Relaxed point defects in KF6La3S2 (P4mm)

Each is one defect in a periodic cell, named by the atoms that it adds and removes. Nearby atoms may have rearranged, and its site needn't be the most stable one. Unless it was free, the lattice is the bulk crystal's, which may come from another functional.

One interstitial He atom (F30HeK5La15S10), relaxed in r2SCAN with the lattice free:
61
Lattice="8.1691 -4.0845 0 12.2536 4.0845 0 16.3381 -8.1691 13.2076" pbc="T T T"
He 10.199 -2.055 0.087
F 10.2 -4.102 1.834
F 8.152 -2.056 1.834
F 12.246 -2.055 1.834
F 16.326 -2.055 1.826
F 6.114 -0.013 1.825
F 10.198 -0.008 1.834
F 14.284 -0.013 1.826
F 18.368 -0.013 1.826
F 12.241 2.029 1.825
F 16.326 2.029 1.826
La 6.113 -2.055 3.084
La 10.199 -2.055 3.088
La 14.285 -2.056 3.084
La 18.368 -2.054 3.084
La 22.452 -2.057 3.084
F 10.198 -4.097 4.477
F 14.283 -4.098 4.473
F 18.369 -4.098 4.477
F 8.157 -2.054 4.477
F 12.241 -2.057 4.477
F 16.327 -2.056 4.474
F 20.41 -2.055 4.473
F 24.493 -2.055 4.474
F 14.283 -0.014 4.474
F 18.368 -0.012 4.474
La 12.241 -4.098 6.359
La 16.326 -4.097 6.359
La 20.411 -4.098 6.359
La 24.495 -4.098 6.36
La 20.41 -0.013 6.359
S 14.283 -6.14 6.931
S 18.368 -6.14 6.934
S 22.453 -6.14 6.931
S 18.368 -2.055 6.931
S 22.452 -2.056 6.931
S 20.41 -8.182 9.108
S 16.326 -4.098 9.108
S 20.41 -4.098 9.108
S 24.495 -4.098 9.109
S 28.579 -4.098 9.108
La 14.283 -6.14 10.126
La 18.368 -6.14 10.118
La 22.453 -6.14 10.126
La 26.537 -6.139 10.126
La 30.622 -6.141 10.126
F 24.489 -10.225 11.519
F 18.368 -8.188 11.519
F 22.453 -8.182 11.525
F 26.537 -8.177 11.519
F 30.622 -8.181 11.525
F 20.416 -6.14 11.519
F 24.493 -6.139 11.525
F 28.579 -6.14 11.525
F 32.665 -6.141 11.525
F 26.536 -4.099 11.525
K 20.414 -8.186 13.106
K 24.491 -8.178 13.106
K 28.583 -8.179 13.106
K 32.664 -8.182 13.108
K 28.576 -4.101 13.106
